Relaxed structures from a DFT study of Gd on Si's site in GeSi3 (P-4m2)

They can include metastable forms and reference structures, such as a clean host or a free molecule. Learned potentials proposed many of the starting structures, and made any amorphous part.

A periodic cell (GdGe24Si71, atomic moments summing to 0.5 μB), relaxed in r2SCAN:
96
Lattice="7.7711 0 -10.9852 3.8855 11.6566 -5.4926 7.7711 3.8855 10.9852" pbc="T T T"
Si 9.706 7.761 -12.387
Si 9.674 11.69 -12.388
Si 13.617 11.68 -12.363
Ge 7.771 7.704 -10.984
Ge 11.642 7.779 -10.979
Ge 11.636 11.67 -10.998
Ge 7.78 3.733 -10.932
Gd 8.036 1.164 -9.685
Si 7.769 5.745 -9.601
Si 11.639 5.834 -9.578
Si 7.782 9.661 -9.602
Si 11.654 9.732 -9.582
Si 15.493 13.571 -9.621
Si 5.835 5.811 -8.245
Si 9.695 5.841 -8.245
Si 9.708 9.72 -8.24
Si 13.594 9.71 -8.235
Si 13.581 13.589 -8.241
Si 9.97 2.059 -8.016
Si 5.898 11.666 -6.952
Si 5.816 3.873 -6.897
Si 5.831 7.754 -6.9
Si 9.708 7.782 -6.899
Si 13.59 7.77 -6.89
Si 9.701 11.669 -6.89
Si 13.589 11.654 -6.891
Si 9.739 3.993 -6.794
Ge 3.886 3.852 -5.493
Ge 7.748 3.894 -5.477
Ge 7.768 7.764 -5.496
Ge 11.646 7.775 -5.494
Ge 15.535 11.647 -5.492
Ge 11.648 11.656 -5.486
Ge 11.681 3.92 -5.436
Ge 7.772 11.671 -5.449
Si 3.883 1.918 -4.097
Si 7.754 1.948 -4.083
Si 3.879 5.767 -4.065
Si 7.766 5.837 -4.074
Si 11.669 5.863 -4.054
Si 3.877 9.612 -4.062
Si 7.779 9.706 -4.087
Si 11.656 9.716 -4.086
Si 15.533 9.715 -4.079
Si 11.694 13.603 -4.082
Si 15.546 13.593 -4.09
Si 5.811 1.948 -2.742
Si 5.824 5.834 -2.734
Si 9.712 5.833 -2.736
Si 13.61 5.879 -2.741
Si 5.841 9.737 -2.749
Si 9.719 9.709 -2.742
Si 13.591 9.705 -2.736
Si 9.769 13.598 -2.74
Si 13.619 13.592 -2.735
Si 17.466 13.606 -2.729
Si 13.457 3.896 -1.487
Si 1.91 3.909 -1.386
Si 5.819 3.892 -1.392
Si 9.698 3.883 -1.405
Si 5.811 7.788 -1.393
Si 9.716 7.774 -1.39
Si 13.631 7.788 -1.361
Si 13.601 11.648 -1.395
Si 9.717 11.654 -1.402
Ge 3.87 3.893 -0.004
Ge 7.763 3.881 0.003
Ge 11.612 3.893 0.03
Ge 7.764 7.769 -0.001
Ge 11.66 7.767 0.01
Ge 7.782 11.604 0.006
Ge 11.655 11.652 0.007
Ge 15.526 15.498 0.011
Si 3.943 1.979 1.438
Si 7.734 5.828 1.404
Si 11.613 5.84 1.433
Si 7.778 9.69 1.431
Si 11.653 9.713 1.415
Si 11.638 13.602 1.409
Si 5.804 5.826 2.749
Si 9.667 5.824 2.741
Si 13.543 5.844 2.738
Si 9.65 13.575 2.698
Si 13.614 13.574 2.723
Si 9.716 9.702 2.764
Si 5.82 3.89 4.099
Si 9.707 3.887 4.091
Si 9.708 7.76 4.101
Si 9.702 11.658 4.092
Ge 11.599 14.69 4.839
Ge 7.766 3.879 5.493
Ge 7.764 7.773 5.496
Ge 11.656 11.562 5.487
Si 7.772 5.829 6.894
Si 9.715 5.866 8.231
Si 9.713 9.708 8.237

A periodic cell (GdGe12Si35, atomic moments summing to 0.6 μB), relaxed in r2SCAN:
48
Lattice="-3.8855 -7.7711 -5.4926 3.8855 -7.7711 5.4926 -7.7711 3.8855 5.4926" pbc="T T T"
Si -2.004 -5.799 -2.806
Si -5.87 -5.883 -2.579
Si -1.975 -11.658 -1.444
Si -1.922 -7.736 -1.439
Si -1.89 -3.931 -1.394
Si -5.804 -7.837 -1.329
Si -5.828 -3.927 -1.316
Ge -3.824 -7.801 0.022
Ge 0.015 -7.77 0.024
Ge -3.824 -3.897 0.006
Ge -3.85 -11.705 0.078
Ge -7.746 -7.826 0.052
Ge -7.748 -3.889 0.078
Gd -0.28 -13.202 0.767
Si -3.841 -9.736 1.435
Si -7.718 -5.865 1.424
Si -3.801 -5.837 1.387
Si 0.035 -5.847 1.448
Si -3.828 -1.996 1.445
Si 0.033 -2.022 1.431
Si 0.016 -9.728 1.512
Si -7.756 -1.971 1.5
Si -9.683 -5.814 2.738
Si -5.734 -5.842 2.728
Si -5.8 -9.791 2.77
Si -1.939 -9.767 2.827
Si -1.898 -5.869 2.792
Si -5.776 -1.977 2.78
Si -1.892 -1.98 2.792
Si -5.67 -7.808 4.049
Si -5.761 -11.748 4.095
Si 1.988 -7.86 4.106
Si -1.885 -7.808 4.138
Si -5.788 -3.919 4.115
Si -1.896 -3.925 4.127
Si -5.793 -0.045 4.125
Ge -7.694 -6.863 4.886
Ge -7.698 3.636 5.438
Ge 0.072 -7.829 5.541
Ge -3.848 -3.926 5.529
Ge -7.741 -0.056 5.529
Ge -3.815 -7.828 5.563
Si -3.855 -5.866 6.913
Si -3.862 -1.989 6.935
Si 0.047 -5.901 6.963
Si -1.908 -5.893 8.243
Si -5.781 -5.883 8.254
Si -5.785 -2.011 8.289

A periodic cell (GdGe24Si71, atomic moments summing to 0.6 μB), relaxed in r2SCAN:
96
Lattice="7.7711 0 -10.9852 3.8855 11.6566 -5.4926 7.7711 3.8855 10.9852" pbc="T T T"
Si 9.738 9.705 -13.766
Si 9.723 7.774 -12.413
Si 9.678 11.583 -12.342
Si 13.65 11.592 -12.34
Ge 11.664 7.766 -11.017
Ge 11.662 11.64 -11.002
Ge 7.766 0.284 -10.868
Si 11.647 5.828 -9.613
Si 7.766 5.96 -9.605
Si 11.659 9.702 -9.599
Si 15.551 13.604 -9.588
Si 7.735 9.761 -9.547
Gd 7.747 2.825 -9.409
Si 9.718 5.789 -8.269
Si 9.712 9.696 -8.262
Si 13.602 9.699 -8.254
Si 13.598 13.589 -8.265
Si 9.937 1.823 -8.161
Si 5.777 3.83 -6.903
Si 9.763 3.828 -6.913
Si 9.699 7.748 -6.919
Si 5.828 7.76 -6.909
Si 13.589 7.764 -6.91
Si 9.703 11.65 -6.93
Si 5.767 11.661 -6.856
Si 13.606 11.65 -6.92
Ge 7.773 3.845 -5.546
Ge 11.681 3.893 -5.497
Ge 7.767 7.757 -5.508
Ge 11.645 7.766 -5.518
Ge 7.767 11.648 -5.526
Ge 11.649 11.677 -5.545
Ge 15.543 11.654 -5.504
Si 11.618 9.743 -4.152
Si 7.77 1.927 -4.113
Si 3.883 1.972 -4.114
Si 7.774 5.802 -4.131
Si 11.664 5.837 -4.101
Si 3.899 5.907 -4.126
Si 7.768 9.713 -4.111
Si 15.533 9.713 -4.099
Si 3.898 9.855 -4.134
Si 11.703 13.605 -4.119
Si 15.562 13.606 -4.107
Si 5.822 1.931 -2.78
Si 5.835 5.816 -2.779
Si 9.713 5.809 -2.776
Si 13.602 5.797 -2.765
Si 5.826 9.709 -2.774
Si 9.706 9.709 -2.772
Si 13.548 9.737 -2.808
Si 9.791 13.588 -2.767
Si 13.625 13.604 -2.769
Si 2.052 3.861 -1.491
Si 13.493 7.775 -1.493
Si 5.833 3.874 -1.434
Si 9.715 3.873 -1.427
Si 13.65 3.903 -1.365
Si 5.835 7.765 -1.439
Si 9.702 7.762 -1.434
Si 9.719 11.649 -1.417
Si 13.582 11.666 -1.428
Ge 15.551 8.471 -0.592
Ge 3.917 3.859 0.011
Ge 7.772 3.887 -0.027
Ge 11.657 3.88 -0.031
Ge 7.766 7.773 -0.021
Ge 11.623 7.758 0.008
Ge 7.809 11.626 0.034
Ge 11.652 11.663 -0.01
Ge 15.536 11.77 -0.038
Si 3.985 1.91 1.402
Si 7.719 5.831 1.377
Si 11.549 5.803 1.394
Si 7.794 9.694 1.42
Si 11.642 9.717 1.386
Si 11.647 13.603 1.407
Si 5.8 5.819 2.729
Si 9.633 5.83 2.729
Si 13.58 9.675 2.725
Si 13.339 5.706 2.848
Si 9.722 9.709 2.76
Si 9.71 13.626 2.757
Si 13.574 13.603 2.771
Si 5.838 3.877 4.068
Si 9.703 3.889 4.074
Si 9.704 7.77 4.085
Si 9.717 11.674 4.083
Ge 7.769 3.88 5.485
Ge 11.623 3.891 5.51
Ge 7.759 7.772 5.479
Ge 11.629 7.822 5.499
Ge 11.663 11.749 5.478
Si 7.77 5.833 6.879
Si 9.716 5.781 8.208
Si 9.739 9.727 8.197

A periodic cell (GdGe12Si35, atomic moments summing to 1.4 μB), relaxed in r2SCAN:
48
Lattice="-3.8855 -7.7711 -5.4926 3.8855 -7.7711 5.4926 -7.7711 3.8855 5.4926" pbc="T T T"
Gd -3.063 -6.238 -3.84
Si -5.745 -5.804 -2.771
Si -1.967 -9.677 -2.738
Si -1.993 -11.634 -1.391
Si -5.902 -7.698 -1.379
Si -5.896 -3.885 -1.41
Si -2.018 -3.785 -1.354
Si -2.053 -7.8 -1.327
Ge -0.078 -11.746 0.028
Ge -0.061 -7.759 0.029
Ge -7.832 -3.856 0.019
Ge -3.969 -3.853 0.033
Ge -0.046 -3.786 0.022
Ge -3.986 -7.75 0.068
Si -0.09 -9.789 1.371
Si -3.947 -9.706 1.429
Si -7.809 -5.797 1.416
Si -3.934 -5.789 1.43
Si -0.072 -5.779 1.401
Si -7.734 -1.866 1.372
Si -3.891 -1.906 1.416
Si -0.05 -1.829 1.469
Si -5.887 -9.675 2.746
Si 1.861 -9.741 2.659
Si 1.862 -5.788 2.732
Si -1.996 -9.699 2.76
Si -5.869 -5.794 2.755
Si -1.988 -5.783 2.759
Si -5.824 -1.894 2.758
Si -1.986 -1.884 2.796
Si -8.779 -1.898 3.482
Si -5.873 -11.639 4.041
Si 1.768 -7.793 3.971
Si -5.919 -7.736 4.093
Si -1.981 -7.739 4.072
Si -5.893 -3.853 4.089
Si -1.993 -3.846 4.104
Si -5.87 0.058 4.093
Ge -3.936 -7.711 5.453
Ge -0.059 -7.742 5.504
Ge -3.948 -3.857 5.498
Ge -0.048 -3.864 5.504
Ge -3.943 0.023 5.525
Si -3.922 -5.803 6.888
Si 0.042 -5.802 6.909
Si -3.956 -1.925 6.908
Si -1.943 -5.815 8.194
Ge -4.042 -4.099 10.695

A periodic cell (GdGe12Si35, charge +1), relaxed in HSE06:
48
Lattice="-3.8855 -7.7711 -5.4926 3.8855 -7.7711 5.4926 -7.7711 3.8855 5.4926" pbc="T T T"
Si -2.047 -5.817 -2.853
Si -5.765 -5.84 -2.806
Si -1.989 -11.602 -1.382
Si -5.842 -7.731 -1.408
Si -1.969 -7.7 -1.427
Si -5.844 -3.936 -1.418
Si -1.968 -3.939 -1.423
Ge -3.902 -7.759 -0.002
Ge -0.028 -7.688 -0.006
Ge -7.743 -3.865 0.045
Ge -3.897 -3.88 -0.013
Ge -0.021 -3.948 0
Ge -3.914 -11.652 0.074
Gd -0.054 -13.635 0.452
Si -3.919 -9.682 1.433
Si -7.76 -5.836 1.396
Si -3.873 -5.815 1.384
Si -3.876 -1.965 1.411
Si -0.021 -5.823 1.474
Si -7.783 -1.947 1.48
Si -0.055 -9.547 1.551
Si -0.009 -2.086 1.559
Si -5.81 -5.792 2.723
Si 1.926 -9.752 2.756
Si -5.888 -9.71 2.779
Si -2.019 -9.71 2.824
Si -9.676 -5.784 2.764
Si -1.973 -5.823 2.793
Si 1.969 -5.823 2.806
Si -5.81 -1.939 2.755
Si -1.985 -1.938 2.808
Si -5.776 -11.703 4.084
Si -1.962 -7.762 4.135
Si 1.876 -7.822 4.092
Si -5.779 -7.722 4.086
Si -5.835 -3.875 4.101
Si -1.952 -3.881 4.131
Si -5.832 -0.007 4.107
Ge -7.778 3.18 5.213
Ge -7.761 -7.123 5.279
Ge -3.905 -3.887 5.516
Ge -3.887 -0.002 5.499
Ge -3.885 -7.784 5.562
Ge -0.024 -7.774 5.554
Si -3.923 -5.819 6.907
Si -3.912 -1.936 6.899
Si 0.006 -5.834 6.953
Si -1.969 -5.864 8.219

A periodic cell (GdGe12Si35, net moment 1 μB), relaxed in HSE06:
48
Lattice="-3.8855 -7.7711 -5.4926 3.8855 -7.7711 5.4926 -7.7711 3.8855 5.4926" pbc="T T T"
Gd -3.192 -6.183 -3.868
Si -1.97 -9.668 -2.728
Si -5.832 -5.797 -2.741
Si -1.984 -11.623 -1.395
Si -5.909 -7.715 -1.388
Si -5.915 -3.872 -1.392
Si -1.953 -7.794 -1.303
Si -2.003 -3.742 -1.328
Ge -0.057 -11.73 0.001
Ge -3.959 -7.736 0.021
Ge -7.861 -3.871 0.02
Ge -3.97 -3.85 0.027
Ge -0.035 -3.823 0.045
Ge -0.005 -7.804 0.084
Si -0.076 -9.807 1.383
Si -3.938 -9.691 1.41
Si -7.812 -5.806 1.417
Si -3.912 -5.791 1.407
Si -0.061 -5.809 1.396
Si -7.723 -1.891 1.381
Si -3.884 -1.911 1.415
Si -0.035 -1.862 1.434
Si -5.888 -9.666 2.748
Si 1.87 -9.719 2.666
Si -5.854 -5.78 2.735
Si 1.873 -5.777 2.73
Si -1.999 -9.705 2.76
Si -1.983 -5.807 2.767
Si -5.817 -1.902 2.764
Si -1.972 -1.899 2.785
Si -8.846 -1.85 3.445
Si -5.899 -11.641 4.048
Si 1.777 -7.783 3.966
Si -1.988 -7.76 4.097
Si -5.914 -7.711 4.069
Si -5.878 -3.855 4.094
Si -1.976 -3.859 4.101
Si -5.88 0.047 4.093
Ge 3.706 -7.943 5.252
Ge -0.051 -7.752 5.502
Ge -3.958 -7.727 5.466
Ge -3.93 -3.856 5.495
Ge -0.035 -3.86 5.506
Ge -3.95 0.017 5.518
Si -3.916 -5.806 6.882
Si 0.006 -5.81 6.89
Si -3.948 -1.924 6.901
Si -1.951 -5.81 8.212

A periodic cell (GdGe12Si35, charge -1), relaxed in HSE06:
48
Lattice="-3.8855 -7.7711 -5.4926 3.8855 -7.7711 5.4926 -7.7711 3.8855 5.4926" pbc="T T T"
Gd -3.842 -6.687 -4.36
Si -5.881 -5.71 -2.709
Si -1.915 -11.567 -1.41
Si -5.839 -7.663 -1.38
Si -1.865 -7.664 -1.374
Si -5.845 -3.805 -1.368
Si -1.898 -3.794 -1.341
Ge 0.005 -11.791 0.006
Ge -3.851 -11.598 0.01
Ge -7.763 -7.723 0.041
Ge -3.851 -7.693 -0.01
Ge -3.868 -3.824 0.016
Ge 0.026 -3.959 0.067
Ge -7.749 -3.783 0.078
Si -0.008 -9.836 1.381
Si -3.859 -9.642 1.389
Si 0.019 -5.907 1.444
Si -7.739 -5.764 1.418
Si -3.855 -5.762 1.411
Si -3.836 -1.887 1.421
Si 0.032 -1.992 1.463
Si -7.716 -1.849 1.484
Si 1.916 -9.682 2.731
Si -5.797 -9.584 2.746
Si -1.931 -9.661 2.752
Si -1.924 -5.78 2.778
Si -9.668 -5.727 2.777
Si -5.788 -5.736 2.762
Si 1.956 -5.749 2.764
Si -1.916 -1.861 2.79
Si -9.611 -1.817 2.833
Si -5.764 -1.849 2.777
Si -5.753 -11.518 4.07
Si -5.831 -7.666 4.099
Si -1.924 -7.722 4.112
Si 1.892 -7.709 4.058
Si -5.803 -3.805 4.108
Si -1.909 -3.823 4.106
Si -5.813 0.093 4.114
Ge -7.748 2.784 4.667
Ge -3.875 -7.724 5.51
Ge 0.014 -7.709 5.533
Ge -7.73 -3.962 5.546
Ge -3.857 -3.836 5.503
Si -3.889 -5.773 6.902
Si -0.012 -5.764 6.916
Si -3.87 -1.899 6.916
Si -1.947 -5.733 8.243

A periodic cell (GdGe12Si35, charge +1), relaxed in DD-RSH-CAM:
48
Lattice="-3.8855 -7.7711 -5.4926 3.8855 -7.7711 5.4926 -7.7711 3.8855 5.4926" pbc="T T T"
Si -5.762 -5.837 -2.803
Si -2.043 -5.819 -2.848
Si -1.992 -11.606 -1.381
Si -5.839 -7.733 -1.414
Si -1.972 -7.709 -1.429
Si -5.837 -3.93 -1.421
Si -1.968 -3.933 -1.43
Ge -7.772 -7.768 0.002
Ge -3.903 -7.76 0.003
Ge -0.027 -7.691 -0.006
Ge -7.741 -3.872 0.042
Ge -3.893 -3.874 -0.01
Ge -0.02 -3.947 0.001
Ge -3.918 -11.655 0.075
Gd -0.055 -13.633 0.417
Si -3.915 -9.685 1.436
Si -7.764 -5.839 1.402
Si -3.872 -5.812 1.389
Si -3.881 -1.962 1.419
Si -0.018 -5.824 1.477
Si -7.78 -1.953 1.48
Si -0.058 -9.547 1.561
Si -0.016 -2.084 1.569
Si -5.811 -5.795 2.72
Si -5.886 -9.707 2.775
Si -2.02 -9.704 2.83
Si 1.926 -9.744 2.757
Si -9.68 -5.791 2.765
Si -1.971 -5.826 2.792
Si 1.973 -5.819 2.803
Si -5.814 -1.945 2.762
Si -1.991 -1.944 2.815
Si -5.776 -11.697 4.078
Si -1.965 -7.758 4.138
Si 1.876 -7.815 4.087
Si -5.775 -7.724 4.08
Si -5.834 -3.883 4.099
Si -1.958 -3.888 4.131
Si -5.833 -0.008 4.101
Ge -7.778 3.161 5.201
Ge -7.758 -7.106 5.268
Ge -3.909 -3.884 5.523
Ge -3.888 -7.784 5.567
Ge -0.023 -7.774 5.553
Si -3.923 -5.818 6.913
Si -3.909 -1.929 6.9
Si 0.007 -5.837 6.957
Si -1.968 -5.861 8.223

A periodic cell (GdGe12Si35, net moment 1 μB), relaxed in DD-RSH-CAM:
48
Lattice="-3.8855 -7.7711 -5.4926 3.8855 -7.7711 5.4926 -7.7711 3.8855 5.4926" pbc="T T T"
Gd -3.167 -6.213 -3.857
Si -5.819 -5.796 -2.753
Si -1.968 -9.666 -2.724
Si -1.984 -11.62 -1.397
Si -5.906 -7.712 -1.398
Si -5.913 -3.876 -1.4
Si -1.95 -7.794 -1.304
Si -2.005 -3.742 -1.335
Ge -0.058 -11.743 0.007
Ge -3.959 -7.736 0.02
Ge -7.857 -3.871 0.021
Ge -3.97 -3.85 0.027
Ge -0.038 -3.813 0.045
Ge -0.003 -7.803 0.088
Si -0.082 -9.811 1.387
Si -3.939 -9.689 1.415
Si -7.812 -5.806 1.422
Si -3.91 -5.791 1.411
Si -0.061 -5.802 1.4
Si -7.725 -1.891 1.387
Si -3.887 -1.912 1.422
Si -0.036 -1.855 1.447
Si -5.889 -9.663 2.746
Si 1.867 -9.723 2.66
Si -5.853 -5.781 2.734
Si 1.873 -5.77 2.729
Si -2.002 -9.706 2.763
Si -1.981 -5.806 2.768
Si -5.819 -1.899 2.767
Si -1.976 -1.899 2.787
Si -8.829 -1.849 3.46
Si 1.759 -7.781 3.948
Si -5.896 -11.634 4.045
Si -1.989 -7.76 4.091
Si -5.916 -7.711 4.065
Si -5.882 -3.855 4.087
Si -1.977 -3.859 4.096
Si -5.881 0.052 4.09
Ge 3.694 -7.961 5.231
Ge -0.055 -7.751 5.506
Ge -3.959 -7.729 5.465
Ge -3.932 -3.857 5.494
Ge -0.036 -3.859 5.507
Ge -3.947 0.018 5.516
Si -3.916 -5.807 6.886
Si 0.007 -5.807 6.898
Si -3.949 -1.923 6.904
Si -1.952 -5.806 8.214

A periodic cell (GdGe12Si35, charge -1), relaxed in DD-RSH-CAM:
48
Lattice="-3.8855 -7.7711 -5.4926 3.8855 -7.7711 5.4926 -7.7711 3.8855 5.4926" pbc="T T T"
Gd -3.842 -6.717 -4.345
Si -5.878 -5.698 -2.715
Si -1.909 -11.564 -1.413
Si -5.835 -7.656 -1.393
Si -1.866 -7.657 -1.385
Si -5.848 -3.799 -1.37
Si -1.898 -3.79 -1.343
Ge 0.005 -11.805 0.016
Ge -3.848 -11.596 0.009
Ge -7.76 -7.723 0.036
Ge -3.85 -7.692 -0.012
Ge -3.87 -3.825 0.017
Ge 0.028 -3.964 0.066
Ge -7.754 -3.783 0.081
Si -0.008 -9.841 1.385
Si -3.86 -9.64 1.394
Si -7.738 -5.767 1.423
Si -3.855 -5.763 1.416
Si -3.833 -1.889 1.426
Si 0.018 -5.911 1.451
Si 0.033 -1.996 1.468
Si -7.717 -1.848 1.49
Si 1.918 -9.681 2.73
Si -5.799 -9.58 2.747
Si -1.93 -9.659 2.751
Si -1.925 -5.78 2.78
Si -9.667 -5.725 2.777
Si -5.787 -5.735 2.764
Si -1.913 -1.86 2.791
Si -9.617 -1.807 2.829
Si -5.762 -1.849 2.776
Si -5.76 -11.513 4.07
Si -5.835 -7.664 4.098
Si -1.922 -7.722 4.108
Si 1.897 -7.707 4.056
Si -5.805 -3.803 4.102
Si -1.908 -3.822 4.101
Si -5.813 0.094 4.106
Ge -7.748 2.769 4.663
Ge -3.876 -7.725 5.508
Ge 0.017 -7.71 5.535
Ge -7.733 -3.965 5.545
Ge -3.858 -3.836 5.502
Si -3.889 -5.773 6.904
Si -0.014 -5.762 6.919
Si -3.87 -1.898 6.919
Si -1.949 -5.729 8.243
Si -5.813 -1.86 8.258

A periodic cell (GdGe12Si35, atomic moments summing to 0.5 μB), relaxed in r2SCAN:
48
Lattice="-3.8855 -7.7711 -5.4926 3.8855 -7.7711 5.4926 -7.7711 3.8855 5.4926" pbc="T T T"
Gd -4.572 -6.224 -3.918
Si -1.995 -5.795 -2.736
Si -6.641 -5.73 -2.102
Si -1.857 -11.603 -1.418
Si -1.862 -7.716 -1.4
Si -1.896 -3.884 -1.393
Si -5.818 -7.782 -1.309
Si -5.77 -3.736 -1.316
Ge -3.808 -11.6 -0.023
Ge -3.803 -7.726 0.015
Ge -3.806 -3.851 0.045
Ge -7.778 -7.79 0.079
Ge -7.725 -3.803 0.073
Si -3.843 -9.675 1.4
Si 0.028 -9.741 1.368
Si -7.727 -5.798 1.409
Si -3.849 -5.797 1.43
Si 0.047 -5.824 1.411
Si -3.869 -1.915 1.437
Si 0.064 -1.907 1.383
Si -7.805 -1.874 1.48
Si -5.783 -9.679 2.74
Si -1.892 -9.653 2.731
Si -1.899 -1.889 2.736
Si -9.67 -5.775 2.753
Si -5.792 -5.816 2.768
Si -1.893 -5.786 2.762
Si 1.965 -5.809 2.782
Si -5.827 -1.919 2.769
Si -5.639 -11.669 3.974
Si 1.995 -7.805 4.034
Si -5.808 -7.76 4.109
Si -1.904 -7.731 4.097
Si -5.794 -3.864 4.094
Si -1.89 -3.839 4.097
Si -5.791 0.018 4.099
Ge -7.734 -7.828 5.539
Ge -3.856 -7.763 5.507
Ge 0.078 -7.796 5.481
Ge -7.719 -3.882 5.523
Ge -3.851 -3.865 5.497
Ge -7.739 0.009 5.513
Si -0.012 -5.815 6.82
Si -3.877 -5.818 6.88
Si -3.871 -1.967 6.942
Si -5.824 -5.861 8.212
Si -1.907 -5.847 8.184
Ge -3.708 -4.091 10.7
